Relaxed structures: P-3m1 HfS2(0001) on P63/mmc CuScO2(10-10)

6 cells of HfS2(0001) on 2 of CuScO2(10-10), with [1-100] along [1-210]; the film is strained by +4.5% and +2.2% in the plane and −2.1% along its normal. The learned potential PET-MAD placed the film on the substrate, for up to three pairs of terminations. DFT then relaxed up to 6 Å on each side of the interface, with the rest of the substrate held and the rest of the film rigid, and the same atoms of each slab alone.

The interface (28 Cu, 24 Hf, 56 O, 48 S and 28 Sc atoms), relaxed in r2SCAN+rVV10:
184
Lattice="6.4243 0 0 0 11.3781 0 0 0 53.76" pbc="T T F"
O 1.606 1.024 6.557
O 4.818 1.024 6.557
Cu 1.605 2.839 6.597
Cu 4.817 2.839 6.597
O 1.598 4.655 6.565
O 4.81 4.655 6.565
Sc 3.211 0.205 7.431
Sc 6.424 0.205 7.431
Sc 3.204 5.48 7.432
Sc 6.416 5.48 7.432
O 1.606 6.707 8.286
O 4.818 6.707 8.286
O 1.609 10.358 8.288
O 4.822 10.358 8.288
Cu 1.608 8.532 8.428
Cu 4.82 8.532 8.428
O 0.001 1.018 9.292
O 3.213 1.018 9.292
Cu 0 2.844 9.296
Cu 3.212 2.844 9.296
O 3.21 4.671 9.295
O 6.422 4.671 9.295
Sc 1.604 5.744 10.166
Sc 4.816 5.744 10.166
Sc 1.607 11.324 10.165
Sc 4.819 11.324 10.165
O 3.211 6.718 11.101
O 6.423 6.718 11.101
Cu 0 8.534 11.071
Cu 3.212 8.534 11.071
O 0.001 10.351 11.101
O 3.213 10.351 11.101
O 1.606 1.02 12.003
O 4.818 1.02 12.003
Cu 1.606 2.845 12.003
Cu 4.818 2.845 12.003
O 1.606 4.669 12.003
O 4.818 4.669 12.003
Sc 0 0 12.93
Sc 3.212 0 12.93
Sc 0 5.689 12.93
Sc 3.212 5.689 12.93
O 1.606 6.709 13.858
O 4.818 6.709 13.858
Cu 1.606 8.534 13.858
Cu 4.818 8.534 13.858
O 1.606 10.358 13.858
O 4.818 10.358 13.858
O 0 1.02 14.785
O 3.212 1.02 14.785
Cu 0 2.845 14.785
Cu 3.212 2.845 14.785
O 0 4.669 14.785
O 3.212 4.669 14.785
Sc 1.606 0 15.712
Sc 4.818 0 15.712
Sc 1.606 5.689 15.712
Sc 4.818 5.689 15.712
O 0 6.709 16.64
O 3.212 6.709 16.64
Cu 0 8.534 16.64
Cu 3.212 8.534 16.64
O 0 10.358 16.64
O 3.212 10.358 16.64
O 1.606 1.02 17.567
O 4.818 1.02 17.567
Cu 1.606 2.845 17.567
Cu 4.818 2.845 17.567
O 1.606 4.669 17.567
O 4.818 4.669 17.567
Sc 0 0 18.494
Sc 3.212 0 18.494
Sc 0 5.689 18.494
Sc 3.212 5.689 18.494
O 1.606 6.709 19.421
O 4.818 6.709 19.421
Cu 1.606 8.534 19.421
Cu 4.818 8.534 19.421
O 1.606 10.358 19.421
O 4.818 10.358 19.421
O 0 1.03 20.324
O 3.211 1.031 20.325
Cu 3.211 2.845 20.347
O 0 4.659 20.325
O 3.211 4.658 20.325
Cu 0 2.845 20.357
Sc 1.609 0.05 21.259
Sc 4.814 0.051 21.259
Sc 1.609 5.641 21.26
Sc 4.814 5.639 21.26
O 6.423 6.713 22.127
O 6.423 10.356 22.129
O 3.212 6.7 22.152
Cu 3.216 8.535 22.199
Cu 6.415 8.534 22.152
O 3.212 10.37 22.153
Cu 1.569 2.846 22.994
Cu 4.852 2.846 22.993
O 1.586 1.037 23.121
O 4.837 1.037 23.121
O 1.588 4.656 23.123
O 4.835 4.655 23.123
Sc 3.21 5.803 24.008
Sc 6.423 5.875 23.976
Sc -0.001 11.194 23.978
Sc 3.211 11.273 24.006
Cu 1.673 8.536 24.741
Cu 4.767 8.537 24.718
O 1.622 6.731 24.776
O 4.8 6.731 24.779
O 1.625 10.342 24.777
O 4.797 10.343 24.782
S 3.206 0.996 27.135
S 0.02 2.914 27.139
S 3.206 4.824 27.145
S 3.215 8.593 27.239
S 0.017 6.725 27.295
S 0.02 10.479 27.289
Hf 4.277 2.911 28.517
Hf 1.058 1.008 28.59
Hf 1.059 4.815 28.594
Hf 4.281 6.721 28.612
Hf 4.279 10.478 28.599
Hf 1.081 8.599 28.665
S 5.323 1.054 29.938
S 2.15 2.909 29.934
S 5.324 4.763 29.944
S 2.146 6.664 30.006
S 5.332 8.604 30.012
S 2.148 10.538 30.001
S 3.177 1.019 32.991
S 6.389 2.915 32.991
S 3.177 4.811 32.991
S 6.389 6.708 32.991
S 3.177 8.604 32.991
S 6.389 10.501 32.991
Hf 1.028 1.02 34.371
Hf 4.24 2.916 34.371
Hf 1.028 4.813 34.371
Hf 4.24 6.709 34.371
Hf 1.028 8.605 34.371
Hf 4.24 10.502 34.371
S 5.301 1.02 35.752
S 2.089 2.917 35.752
S 5.301 4.813 35.752
S 2.089 6.709 35.752
S 5.301 8.605 35.752
S 2.089 10.502 35.752
S 3.177 1.019 38.754
S 6.389 2.915 38.754
S 3.177 4.811 38.754
S 6.389 6.708 38.754
S 3.177 8.604 38.754
S 6.389 10.501 38.754
Hf 1.028 1.02 40.134
Hf 4.24 2.916 40.134
Hf 1.028 4.813 40.134
Hf 4.24 6.709 40.134
Hf 1.028 8.605 40.134
Hf 4.24 10.502 40.134
S 5.301 1.02 41.514
S 2.089 2.917 41.514
S 5.301 4.813 41.514
S 2.089 6.709 41.514
S 5.301 8.605 41.514
S 2.089 10.502 41.514
S 3.142 1.016 44.524
S 6.354 2.912 44.524
S 3.142 4.808 44.524
S 6.354 6.705 44.524
S 3.142 8.601 44.524
S 6.354 10.497 44.524
Hf 0.993 1.011 45.901
Hf 4.205 2.907 45.901
Hf 0.993 4.803 45.901
Hf 4.205 6.7 45.901
Hf 0.993 8.596 45.901
Hf 4.205 10.492 45.901
S 5.268 1.017 47.278
S 2.056 2.913 47.278
S 5.268 4.81 47.278
S 2.056 6.706 47.278
S 5.268 8.602 47.278
S 2.056 10.499 47.278

The strained slab of P-3m1 HfS2(0001) alone (24 Hf and 48 S atoms), relaxed in r2SCAN+rVV10:
72
Lattice="6.4243 0 0 0 11.3781 0 0 0 33.6" pbc="T T F"
S 3.205 1.028 6.781
S 6.415 2.925 6.781
S 3.204 4.822 6.78
S 6.415 6.718 6.781
S 3.204 8.614 6.781
S 6.415 10.51 6.78
Hf 1.054 1.026 8.155
Hf 4.266 2.925 8.16
Hf 1.055 4.819 8.157
Hf 4.267 6.718 8.16
Hf 1.055 8.611 8.157
Hf 4.266 10.51 8.16
S 5.328 1.031 9.535
S 2.116 2.925 9.534
S 5.329 4.822 9.534
S 2.116 6.719 9.534
S 5.329 8.615 9.534
S 2.116 10.511 9.534
S 3.162 1.023 12.533
S 6.374 2.919 12.533
S 3.162 4.816 12.533
S 6.374 6.712 12.533
S 3.162 8.608 12.533
S 6.374 10.505 12.533
Hf 1.013 1.024 13.913
Hf 4.225 2.92 13.913
Hf 1.013 4.817 13.913
Hf 4.225 6.713 13.913
Hf 1.013 8.609 13.913
Hf 4.225 10.506 13.913
S 5.286 1.024 15.293
S 2.074 2.921 15.293
S 5.286 4.817 15.293
S 2.074 6.713 15.293
S 5.286 8.61 15.293
S 2.074 10.506 15.293
S 3.162 1.023 18.296
S 6.374 2.919 18.296
S 3.162 4.816 18.296
S 6.374 6.712 18.296
S 3.162 8.608 18.296
S 6.374 10.505 18.296
Hf 1.013 1.024 19.676
Hf 4.225 2.92 19.676
Hf 1.013 4.817 19.676
Hf 4.225 6.713 19.676
Hf 1.013 8.609 19.676
Hf 4.225 10.506 19.676
S 5.286 1.024 21.056
S 2.074 2.921 21.056
S 5.286 4.817 21.056
S 2.074 6.713 21.056
S 5.286 8.61 21.056
S 2.074 10.506 21.056
S 3.127 1.02 24.066
S 6.339 2.916 24.066
S 3.127 4.812 24.066
S 6.339 6.709 24.066
S 3.127 8.605 24.066
S 6.339 10.501 24.066
Hf 0.978 1.015 25.442
Hf 4.19 2.911 25.442
Hf 0.978 4.807 25.442
Hf 4.19 6.704 25.442
Hf 0.978 8.6 25.442
Hf 4.19 10.496 25.442
S 5.253 1.021 26.82
S 2.041 2.917 26.82
S 5.253 4.814 26.82
S 2.041 6.71 26.82
S 5.253 8.606 26.82
S 2.041 10.503 26.82
